Relaxed structures from a DFT study of randomly placed Si atoms on Ta sites in Ta (Im-3m); 6.0 per 100 lattice sites

They can include metastable forms, forms that only their symmetry keeps from distorting, and reference structures, such as a clean host or a free molecule. Many lattices were held, and may come from another functional. Learned potentials proposed many of the starting structures, and made any amorphous part.

A periodic cell (12 Si and 188 Ta atoms), relaxed in PBEsol with the lattice free:
200
Lattice="-3.267 -6.5222 -13.031 3.2569 -13.0229 6.5071 -14.6468 -1.6294 4.8722" pbc="T T T"
Ta -4.912 -8.174 -11.398
Ta -3.26 -9.769 -9.794
Ta -6.56 -9.749 -9.76
Ta -6.537 -6.516 -9.791
Ta -3.275 -6.524 -9.782
Ta -1.632 -14.684 -8.164
Ta -4.889 -11.436 -8.195
Ta -1.635 -11.424 -8.17
Ta -14.66 -8.171 -8.159
Ta -4.912 -4.876 -8.163
Ta -8.147 -11.413 -8.145
Ta -4.89 -8.157 -8.138
Ta -11.41 -8.149 -8.144
Ta -8.16 -8.134 -8.139
Ta -6.521 -16.29 -6.559
Ta -12.995 -13.033 -6.551
Ta -16.288 -9.846 -6.572
Ta -3.27 -16.297 -6.513
Ta -6.531 -13.054 -6.549
Ta -3.257 -13.056 -6.519
Ta -9.797 -13.04 -6.549
Ta -13.021 -9.768 -6.52
Ta -9.791 -9.777 -6.514
Ta -6.521 -9.791 -6.516
Ta -3.26 -9.798 -6.533
Ta -13.023 -6.518 -6.488
Ta -9.798 -6.514 -6.514
Ta -6.542 -6.499 -6.517
Ta -3.264 -6.514 -6.528
Ta -8.142 -17.922 -4.923
Si -4.929 -17.932 -4.947
Ta -1.653 -17.928 -4.923
Ta -14.651 -14.668 -4.916
Ta -11.39 -14.691 -4.896
Ta -8.149 -14.672 -4.932
Ta -4.907 -14.684 -4.925
Ta -1.653 -14.68 -4.877
Ta -14.658 -11.417 -4.931
Ta -11.407 -11.405 -4.879
Ta -8.142 -11.41 -4.888
Ta -4.886 -11.394 -4.885
Ta -1.636 -11.418 -4.861
Ta -14.654 -8.162 -4.89
Ta -4.911 -8.164 -4.9
Ta -1.638 -8.152 -4.888
Ta -8.161 -8.148 -4.853
Ta -8.174 -4.904 -4.856
Ta -4.892 -4.874 -4.91
Ta -1.623 -4.885 -4.85
Ta -11.379 -8.121 -4.83
Ta -9.767 -19.558 -3.274
Ta -6.527 -19.534 -3.275
Ta -3.323 -16.353 -3.316
Ta -13.031 -16.303 -3.266
Ta -9.76 -16.293 -3.27
Ta -6.521 -16.308 -3.273
Ta -0.026 -16.284 -3.259
Ta -6.493 -13.07 -3.292
Ta -13.048 -13.046 -3.287
Ta -9.774 -13.05 -3.291
Ta -16.275 -9.775 -3.279
Ta -13.024 -9.766 -3.267
Ta -3.259 -9.77 -3.251
Ta -16.276 -6.508 -3.272
Ta -3.288 -6.544 -3.295
Ta -6.503 -3.244 -3.281
Ta -3.29 -3.229 -3.321
Ta -0.051 -13.061 -3.217
Ta -3.25 -13.028 -3.245
Ta -9.773 -9.783 -3.217
Ta -6.526 -9.776 -3.241
Ta -13.023 -6.511 -3.238
Ta -9.768 -6.515 -3.211
Ta -6.525 -6.514 -3.245
Si -1.675 -4.893 -1.882
Si -1.753 -14.793 -1.743
Ta -4.866 -14.678 -1.661
Ta -11.432 -11.437 -1.654
Ta -8.116 -11.439 -1.667
Ta -4.852 -4.881 -1.663
Ta -11.427 -4.84 -1.69
Ta -1.649 -1.65 -1.669
Ta -14.662 -17.93 -1.637
Ta -11.4 -17.918 -1.65
Ta -8.156 -17.922 -1.637
Ta -4.913 -17.926 -1.639
Ta -14.652 -14.671 -1.623
Ta -11.408 -14.662 -1.635
Ta -8.169 -14.663 -1.62
Ta -14.652 -11.404 -1.628
Ta -4.872 -11.402 -1.631
Ta -1.591 -11.397 -1.571
Ta -14.635 -8.148 -1.612
Ta -4.889 -8.136 -1.641
Ta -1.618 -8.101 -1.636
Ta -14.663 -4.88 -1.621
Ta -8.116 -4.88 -1.631
Ta -11.29 -8.136 -1.532
Ta -8.218 -8.136 -1.509
Ta -3.247 -13.067 -0.059
Ta -13.002 -19.577 -0.012
Ta -13.024 -16.294 0.018
Ta -9.765 -16.325 0.023
Ta -6.533 -16.302 -0.01
Ta -3.271 -16.287 -0.016
Ta -0.031 -16.273 -0.03
Ta -13.041 -13.044 0.019
Ta -9.772 -13.007 -0.005
Ta -6.507 -13.049 -0.015
Si -9.783 -9.996 -0.03
Ta -12.975 -9.792 0.001
Ta -6.527 -9.783 -0.001
Ta -3.232 -9.732 0.004
Ta -12.967 -6.485 0.001
Ta -6.467 -6.503 0
Ta -3.163 -6.409 -0.016
Ta -0.113 -6.364 -0.005
Si -9.841 -6.272 -0.006
Ta -9.781 -3.302 -0.009
Ta -6.454 -3.252 -0.017
Ta -3.193 -3.34 -0.015
Ta -0.201 -3.35 -0.009
Ta -0.018 -0.058 -0.001
Si 0.141 -12.894 0.133
Ta 0.026 -9.745 0.058
Ta -11.301 -8.136 1.53
Ta -8.224 -8.142 1.491
Ta -11.399 -17.925 1.627
Ta -11.421 -14.656 1.644
Ta -8.144 -14.654 1.631
Ta -4.868 -14.651 1.603
Ta -1.605 -14.597 1.563
Ta 1.615 -14.642 1.607
Ta -14.632 -11.395 1.639
Ta -8.139 -11.419 1.638
Ta -4.877 -11.379 1.608
Ta -1.626 -11.398 1.562
Ta -14.595 -8.153 1.594
Ta -4.885 -8.138 1.624
Ta -1.629 -8.104 1.632
Ta -14.62 -4.866 1.631
Ta -8.118 -4.873 1.6
Ta -4.844 -4.897 1.639
Ta -8.13 -1.631 1.595
Ta -4.886 -1.613 1.615
Si -8.132 -17.934 1.679
Ta -11.405 -11.406 1.66
Ta -11.415 -4.849 1.687
Si -1.683 -4.907 1.854
Ta -9.795 -16.263 3.238
Ta -6.507 -16.281 3.227
Ta -6.494 -13.028 3.246
Ta -3.238 -12.998 3.216
Ta 0.015 -12.964 3.189
Ta -9.755 -9.755 3.226
Ta -6.518 -9.761 3.219
Si -0.031 -9.773 3.175
Ta -3.258 -9.743 3.239
Ta -13.01 -6.486 3.243
Ta -9.727 -6.51 3.197
Ta -6.506 -6.513 3.232
Ta -13.067 -16.273 3.267
Ta -13.057 -13.035 3.273
Ta -9.777 -13.043 3.275
Ta -13.021 -9.731 3.258
Ta -3.292 -6.556 3.289
Ta 0.016 -6.545 3.251
Ta -13.032 -3.286 3.313
Ta -9.749 -3.251 3.259
Ta -6.496 -3.245 3.252
Ta -1.612 -14.625 4.843
Ta -1.61 -11.383 4.845
Ta 1.611 -11.374 4.85
Ta -11.401 -8.087 4.822
Ta -8.108 -8.147 4.825
Si -11.287 -4.936 4.846
Ta -4.876 -14.666 4.864
Ta -11.414 -14.643 4.888
Ta -8.122 -14.643 4.898
Ta -11.363 -11.374 4.868
Ta -8.145 -11.406 4.878
Ta -4.874 -11.372 4.855
Si -4.917 -8.167 4.868
Ta -1.592 -8.164 4.863
Ta -8.153 -4.883 4.852
Ta -9.777 -16.243 6.497
Ta -12.939 -12.951 6.54
Si -9.806 -13.04 6.489
Ta -6.488 -13.005 6.487
Ta -3.244 -13.017 6.485
Ta 0.001 -13.034 6.493
Ta -6.506 -9.77 6.483
Ta -13.02 -9.739 6.491
Ta -9.75 -9.745 6.492
Ta -13.018 -6.502 6.476
Ta -11.377 -14.649 8.136
Ta -8.126 -14.647 8.114
Ta -11.34 -11.366 8.141
Ta -8.141 -11.432 8.113
Ta -9.766 -13.05 9.757

A periodic cell (12 Si and 188 Ta atoms), relaxed in PBEsol with the lattice free:
200
Lattice="-0.0061 -6.4741 -13.0093 -13.0703 -6.5183 3.2682 -6.5214 13.0086 -6.5376" pbc="T T T"
Ta -8.181 4.876 -17.92
Ta -9.83 0.026 -16.274
Ta -9.785 3.247 -16.273
Ta -13.052 3.318 -16.311
Ta -6.543 3.282 -16.309
Ta -6.533 6.53 -16.29
Si -13.024 -0.015 -16.062
Ta -4.891 -1.654 -14.665
Ta -17.954 -1.609 -14.685
Ta -8.173 -1.649 -14.663
Ta -17.94 1.647 -14.708
Ta -8.148 1.632 -14.659
Ta -14.695 1.65 -14.661
Ta -11.411 1.668 -14.654
Ta -4.902 1.66 -14.666
Ta -11.416 4.901 -14.69
Ta -8.165 4.901 -14.669
Ta -11.398 -1.651 -14.625
Ta -14.715 -1.631 -14.632
Ta -6.509 -3.334 -13.098
Ta -13.051 0.018 -13.069
Ta -13.077 -3.255 -13.007
Ta -9.793 -3.28 -13.01
Ta -3.288 -3.285 -13.017
Ta -16.351 -3.248 -13.023
Ta -16.335 0.017 -13.031
Ta -9.777 0.016 -13.023
Ta -6.528 -0.004 -13.047
Ta -3.284 -0.011 -13.035
Ta -16.336 3.274 -13.019
Ta -13.057 3.28 -13.047
Ta -9.787 3.293 -13.023
Ta -6.527 3.292 -13.008
Ta -9.796 6.524 -13.034
Ta -6.503 6.529 -13.004
Ta -4.938 -4.95 -11.464
Ta -14.707 -8.153 -11.389
Ta -11.442 -8.181 -11.425
Ta -8.193 -8.142 -11.418
Ta -14.726 -4.868 -11.373
Ta -11.436 -4.886 -11.412
Ta -8.164 -4.889 -11.424
Ta -1.64 -4.876 -11.41
Ta -4.916 -1.655 -11.429
Ta -17.967 -1.602 -11.392
Ta -14.69 -1.615 -11.403
Ta -11.43 -1.618 -11.391
Ta -8.154 -1.647 -11.405
Ta -1.644 -1.61 -11.382
Ta -17.965 1.626 -11.374
Ta -14.692 1.635 -11.403
Ta -11.427 1.641 -11.405
Ta -8.157 1.638 -11.403
Ta -4.905 1.631 -11.398
Ta -14.695 4.905 -11.397
Ta -11.434 4.915 -11.379
Ta -8.158 4.927 -11.394
Ta -8.188 8.176 -11.396
Si -4.799 -8.14 -11.333
Ta -4.893 4.951 -11.349
Ta -13.093 -9.775 -9.773
Ta -9.751 -9.746 -9.757
Ta -13.075 -6.523 -9.776
Ta -9.805 -6.512 -9.782
Ta -6.526 -6.516 -9.815
Ta -3.281 -6.468 -9.799
Ta -6.535 -3.284 -9.802
Ta -3.266 -3.271 -9.795
Ta -13.066 -3.249 -9.757
Ta -9.785 0.003 -9.776
Ta -6.529 0.003 -9.768
Ta -3.274 0.003 -9.768
Ta -16.338 3.235 -9.771
Ta -9.769 3.248 -9.781
Ta -13.07 3.257 -9.771
Ta -6.512 3.295 -9.759
Ta -3.28 3.292 -9.754
Ta -6.544 6.543 -9.767
Ta -9.791 6.552 -9.772
Ta -6.527 9.817 -9.776
Ta -13.068 -12.973 -9.743
Ta -16.342 -3.223 -9.739
Ta -9.816 -3.242 -9.749
Ta -16.335 0.02 -9.727
Ta -13.065 0.015 -9.745
Ta -19.583 3.243 -9.746
Ta -13.07 6.54 -9.72
Ta -14.72 4.879 -8.158
Ta -11.41 4.87 -8.178
Si -4.89 4.945 -8.181
Ta -11.418 8.185 -8.152
Ta -8.171 8.183 -8.188
Ta -11.434 -8.126 -8.128
Ta -8.167 -8.104 -8.139
Ta -14.702 -4.885 -8.136
Ta -11.444 -4.879 -8.126
Ta -8.183 -4.861 -8.144
Ta -4.911 -4.876 -8.133
Ta -1.626 -4.86 -8.106
Ta -14.701 -1.61 -8.115
Ta -11.428 -1.613 -8.118
Ta -8.155 -1.623 -8.118
Ta -4.91 -1.643 -8.134
Ta -1.65 -1.625 -8.134
Si -17.968 1.636 -8.074
Ta -11.408 1.638 -8.116
Ta -8.153 1.634 -8.123
Ta -4.904 1.63 -8.14
Ta -14.687 1.662 -8.132
Ta -17.947 4.898 -8.107
Ta -8.17 4.899 -8.14
Si -13.034 6.492 -6.741
Ta -6.513 6.523 -6.55
Ta -6.528 9.779 -6.563
Ta -13.07 -9.763 -6.496
Ta -13.07 -6.508 -6.49
Ta -9.807 -6.488 -6.482
Ta -6.559 -6.491 -6.514
Ta -13.087 -3.257 -6.487
Ta -3.293 -3.271 -6.505
Ta -9.8 -3.24 -6.474
Ta -6.539 -3.246 -6.491
Ta -16.304 0.035 -6.5
Ta -13.068 0.008 -6.476
Ta -9.784 0.017 -6.453
Ta -6.526 0.021 -6.497
Ta -3.284 0 -6.5
Ta -16.323 3.289 -6.509
Ta -13.074 3.306 -6.532
Ta -9.784 3.273 -6.521
Ta -6.501 3.283 -6.521
Ta -3.277 3.287 -6.536
Ta -9.819 6.522 -6.549
Ta -16.297 6.559 -6.508
Ta -9.833 9.785 -6.539
Ta -14.715 -4.898 -4.863
Ta -1.672 -1.696 -4.912
Ta -14.682 -1.631 -4.866
Ta -11.419 -1.602 -4.86
Ta -17.969 1.637 -4.935
Ta -11.453 1.638 -4.858
Ta -8.144 1.641 -4.869
Ta -4.876 1.616 -4.85
Ta -1.623 1.592 -4.871
Ta -14.68 1.676 -4.893
Ta -11.51 4.946 -4.899
Ta -8.197 4.897 -4.91
Ta -4.888 4.895 -4.926
Ta -17.968 4.971 -4.933
Ta -14.583 5.009 -4.892
Ta -11.472 8.02 -4.921
Ta -14.488 8.065 -4.889
Ta -8.207 8.133 -4.925
Ta -4.895 8.142 -4.92
Ta -11.442 -8.123 -4.832
Ta -11.434 -4.857 -4.828
Ta -4.934 -4.852 -4.837
Ta -8.167 -4.848 -4.841
Ta -8.168 -1.625 -4.817
Ta -4.917 -1.611 -4.849
Ta -16.32 0.009 -3.285
Si -9.76 0.033 -3.335
Ta -6.534 3.22 -3.254
Ta -16.318 3.264 -3.288
Ta -13.062 3.276 -3.255
Ta -9.814 3.26 -3.29
Ta -3.203 3.279 -3.323
Ta -16.305 6.503 -3.299
Ta -6.523 6.482 -3.307
Ta -13.064 -6.51 -3.203
Ta -9.816 -6.484 -3.192
Ta -13.069 -3.261 -3.238
Ta -9.857 -3.179 -3.187
Ta -6.523 -3.194 -3.194
Si -3.324 -3.179 -3.198
Ta -13.04 -0.05 -3.223
Ta -3.248 -0.07 -3.246
Ta -6.517 0.061 -3.187
Si -4.723 1.687 -1.783
Ta -11.414 1.607 -1.663
Ta -1.64 1.568 -1.657
Ta -11.46 -4.87 -1.552
Ta -8.188 -4.824 -1.605
Ta -14.659 -1.647 -1.636
Ta -8.134 -1.601 -1.641
Ta -1.642 -1.598 -1.607
Ta -4.937 -1.547 -1.559
Ta -14.673 1.626 -1.646
Ta -8.285 1.595 -1.642
Si -11.596 -1.807 -1.452
Si -13.203 -6.632 -0.105
Ta -9.848 -0.088 -0.051
Si -6.691 0.03 -0.053
Ta -9.781 -3.291 0.015
Ta -6.504 -3.205 0.033
Ta -16.317 -0.023 -0.036
Ta -13.057 -0.025 -0.019
Ta -3.264 0.005 -0.023
Ta -13.11 -3.371 0.092
Si -11.372 -4.846 1.718

A periodic cell (12 Si and 188 Ta atoms), relaxed in PBEsol with the lattice free:
200
Lattice="0.0183 -6.5315 13.0503 -0.0129 -13.0666 -6.5269 16.2035 0.0038 0.0247" pbc="T T T"
Ta 3.263 -13.042 -6.508
Ta 16.187 -13.036 -6.485
Si 4.92 -11.383 -4.963
Ta 1.597 -11.399 -4.89
Ta 8.041 -11.414 -4.94
Ta 11.318 -11.431 -4.898
Ta 14.546 -11.39 -4.891
Ta 9.665 -13.059 -3.3
Ta 12.948 -13.055 -3.263
Ta -0.003 -13.05 -3.279
Ta 3.265 -13.019 -3.282
Ta 6.458 -13.035 -3.286
Ta 3.224 -9.806 -3.267
Ta 6.479 -9.791 -3.274
Ta 9.733 -9.779 -3.285
Ta 12.958 -9.803 -3.211
Ta 16.176 -9.774 -3.218
Ta 3.202 -6.545 -3.243
Si 0.152 -6.562 -3.076
Ta 1.631 -14.72 -1.652
Ta 11.301 -14.73 -1.692
Ta 14.574 -14.729 -1.654
Ta 14.608 -4.905 -1.709
Ta 4.867 -14.69 -1.618
Ta 8.087 -14.71 -1.628
Ta 11.313 -11.45 -1.633
Ta 1.623 -11.424 -1.629
Ta 4.864 -11.416 -1.604
Ta 8.093 -11.416 -1.604
Ta 14.579 -11.439 -1.587
Ta 1.627 -8.202 -1.573
Ta 4.848 -8.179 -1.604
Ta 8.139 -8.156 -1.613
Ta 11.392 -8.155 -1.625
Ta 14.605 -8.142 -1.633
Ta 1.664 -4.856 -1.598
Ta 4.872 -4.918 -1.602
Ta 8.109 -4.948 -1.643
Ta 11.356 -4.883 -1.639
Ta 0.052 -13.119 -0.073
Ta 12.897 -13.128 -0.059
Ta 12.995 -6.509 -0.061
Ta -0.001 -16.325 0.002
Ta 6.478 -16.329 0.027
Ta 3.222 -13.06 0
Ta 6.47 -13.051 0.021
Ta 9.726 -13.071 0.01
Ta 3.21 -9.816 0.044
Ta 6.492 -9.814 0.01
Ta 9.775 -9.804 0.025
Ta 3.238 -6.55 0.044
Ta 6.487 -6.567 0.015
Ta 0.046 -6.513 -0.04
Ta 9.76 -6.527 -0.009
Si 9.684 -3.369 0.029
Ta 0 -3.265 -0.005
Ta 6.522 -3.285 0.004
Ta 12.956 -3.281 0.013
Ta 3.266 -3.241 0.042
Ta 13.04 -9.778 0.057
Ta 16.108 -9.785 0.077
Si 14.576 -11.645 1.422
Ta 1.615 -14.701 1.648
Ta 11.352 -14.683 1.635
Ta 14.576 -14.653 1.625
Ta 1.559 -11.441 1.637
Ta 11.411 -11.442 1.621
Ta 1.569 -8.18 1.632
Ta 4.871 -8.209 1.643
Ta 11.416 -8.156 1.622
Si 14.618 -7.952 1.629
Ta 14.607 -4.965 1.646
Ta 11.363 -4.924 1.63
Ta 8.109 -1.651 1.606
Ta 11.318 -1.663 1.62
Ta 1.628 -1.623 1.635
Ta 4.884 -1.643 1.644
Ta 14.57 -1.633 1.639
Ta 4.843 -14.66 1.654
Ta 8.09 -14.664 1.652
Ta 4.836 -11.399 1.7
Ta 8.105 -11.401 1.674
Ta 8.103 -8.203 1.657
Ta 4.881 -4.954 1.676
Ta 8.084 -4.964 1.653
Ta 1.651 -4.915 1.65
Ta 13.133 -9.859 3.143
Ta 16.052 -9.872 3.17
Ta 0.018 -3.295 3.246
Ta 9.708 -3.296 3.237
Ta 12.976 -3.302 3.25
Ta 3.255 -16.315 3.302
Ta 6.496 -16.323 3.287
Ta 9.721 -16.286 3.252
Ta 12.922 -16.277 3.288
Ta 16.173 -16.283 3.303
Ta 3.158 -13.05 3.313
Ta 6.49 -13.032 3.297
Ta 9.799 -13.05 3.294
Ta 13.045 -13.011 3.264
Ta 16.106 -13.025 3.309
Ta 3.176 -9.776 3.285
Si 6.452 -9.79 3.328
Ta 9.821 -9.819 3.269
Si 3.238 -6.624 3.254
Ta 6.446 -6.619 3.285
Ta 9.761 -6.572 3.267
Ta 12.971 -6.557 3.304
Ta 0.045 -6.549 3.301
Ta 3.258 -3.252 3.273
Ta 6.475 -3.264 3.266
Ta 11.254 -17.966 4.879
Ta 1.614 -17.943 4.903
Si 8.111 -17.886 4.93
Ta 14.565 -17.947 4.899
Ta 1.564 -14.665 4.943
Ta 4.833 -14.655 4.912
Ta 8.158 -14.665 4.887
Si 11.458 -14.553 4.933
Ta 11.481 -11.455 4.897
Ta 1.486 -11.433 4.937
Ta 4.817 -11.421 4.913
Ta 8.148 -11.412 4.889
Si 14.575 -11.427 4.926
Ta 1.611 -8.191 4.892
Ta 4.825 -8.19 4.934
Ta 8.123 -8.195 4.893
Ta 11.375 -8.171 4.875
Ta 14.611 -8.191 4.882
Ta 1.661 -4.914 4.903
Ta 4.859 -4.943 4.885
Ta 8.084 -4.933 4.869
Ta 11.336 -4.901 4.913
Ta 14.607 -4.913 4.927
Ta 4.92 -17.932 4.955
Ta 14.515 -14.65 4.964
Ta 12.871 -16.362 6.44
Ta 12.917 -19.577 6.532
Ta 9.677 -19.538 6.534
Ta 3.242 -16.32 6.538
Ta 9.749 -16.261 6.513
Ta 16.202 -16.292 6.55
Ta 6.515 -16.25 6.514
Ta 6.504 -13.066 6.528
Ta 9.809 -13.055 6.535
Ta 3.171 -9.812 6.53
Ta 6.493 -9.822 6.509
Ta 9.802 -9.818 6.496
Ta 13.006 -9.798 6.506
Ta 0.009 -6.566 6.529
Ta 12.968 -6.565 6.541
Ta 3.239 -6.538 6.55
Ta 6.493 -6.543 6.546
Ta 3.258 -3.266 6.534
Ta 3.144 -13.063 6.573
Ta 16.124 -9.857 6.579
Ta 9.725 -6.529 6.552
Ta 9.71 -3.269 6.552
Ta 12.965 -3.265 6.552
Ta 13.126 -12.96 6.669
Ta 16.009 -13.031 6.738
Si 14.45 -14.945 8.072
Ta 11.453 -14.683 8.139
Ta 4.851 -11.431 8.144
Ta 8.119 -11.422 8.149
Ta 4.863 -8.185 8.144
Ta 1.559 -14.674 8.199
Ta 4.845 -14.683 8.177
Ta 8.137 -14.671 8.151
Ta 1.523 -11.449 8.218
Ta 11.427 -11.407 8.182
Ta 1.629 -8.159 8.174
Ta 8.11 -8.187 8.162
Ta 11.344 -8.162 8.187
Ta 14.578 -8.187 8.199
Ta 1.631 -4.891 8.167
Ta 4.875 -4.897 8.163
Ta 8.1 -4.896 8.177
Ta 11.344 -4.897 8.173
Ta 14.591 -4.89 8.183
Si 14.54 -11.193 8.339
Ta 13.122 -13.1 9.694
Ta 6.496 -13.091 9.775
Ta 9.794 -13.072 9.759
Ta 3.247 -9.794 9.798
Ta 6.491 -9.814 9.797
Ta 9.74 -9.805 9.793
Ta 0.042 -9.732 9.838
Ta 3.284 -6.511 9.841
Ta 6.505 -6.504 9.821
Ta 9.69 -6.513 9.817
Ta 12.943 -6.512 9.807
Ta 16.209 -6.514 9.817
Ta 12.936 -9.746 9.87
Ta 4.918 -8.169 11.436
Ta 8.125 -8.223 11.425
Ta 11.283 -8.169 11.484
Ta 1.652 -8.137 11.454
Ta 14.567 -8.144 11.47
Ta 6.527 -6.545 13.041
